Relaxed crystal structures

Li2MgZrO4 (P2/c), relaxed in r2SCAN:
{"group": "P2/c", "cell": {"a": 5.427, "b": 5.927, "c": 5.461, "beta": 114.19}, "sites": [["Zr", "2e", 0, 0.1414, 0.75], ["Mg", "2f", 0.5, 0.6146, 0.25], ["Li", "2f", 0.5, 0.134, 0.25], ["Li", "2e", 0, 0.6241, 0.75], ["O", "4g", 0.7706, 0.1229, 0.9826], ["O", "4g", 0.2666, 0.6246, 0.4818]]}

Li2YScO4 (P2/c), relaxed in r2SCAN:
{"group": "P2/c", "cell": {"a": 5.223, "b": 6.546, "c": 5.542, "beta": 109.01}, "sites": [["Sc", "2e", 0, 0.1198, 0.75], ["Y", "2e", 0, 0.6253, 0.75], ["Li", "2f", 0.5, 0.3115, 0.75], ["Li", "2f", 0.5, 0.885, 0.75], ["O", "4g", 0.2323, 0.1154, 0.4987], ["O", "4g", 0.2324, 0.6453, 0.4731]]}

Li2YScO4 (P2/c), relaxed in PBEsol:
{"group": "P2/c", "cell": {"a": 5.741, "b": 6.077, "c": 5.722, "beta": 116.14}, "sites": [["Sc", "2e", 0, 0.1201, 0.75], ["Y", "2f", 0.5, 0.6303, 0.25], ["Li", "2f", 0.5, 0.1253, 0.25], ["Li", "2e", 0, 0.6262, 0.75], ["O", "4g", 0.7835, 0.1162, 0.9778], ["O", "4g", 0.2632, 0.6342, 0.4761]]}

Li2YScO4 (P21/m), relaxed in r2SCAN:
{"group": "P2_1/m", "cell": {"a": 10.735, "b": 3.244, "c": 5.186, "beta": 90.95}, "sites": [["Sc", "2e", 0.8659, 0.25, 0.9543], ["Y", "2e", 0.3542, 0.25, 0.5512], ["Li", "2e", 0.0661, 0.25, 0.6025], ["Li", "2e", 0.5748, 0.25, 0.9061], ["O", "2e", 0.0256, 0.25, 0.2341], ["O", "2e", 0.5228, 0.25, 0.2569], ["O", "2e", 0.2035, 0.25, 0.8351], ["O", "2e", 0.7207, 0.25, 0.6941]]}

Li2YScO4 (Pmc21), relaxed in r2SCAN:
{"group": "Pmc2_1", "cell": {"a": 3.243, "b": 5.184, "c": 10.745}, "sites": [["Sc", "2a", 0, 0.7002, 0.861], ["Y", "2b", 0.5, 0.7983, 0.1411], ["Li", "2a", 0, 0.3438, 0.0681], ["Li", "2b", 0.5, 0.148, 0.9271], ["O", "2a", 0, 0.9871, 0.0193], ["O", "2b", 0.5, 0.5094, 0.9705], ["O", "2a", 0, 0.5541, 0.2159], ["O", "2b", 0.5, 0.9129, 0.792]]}
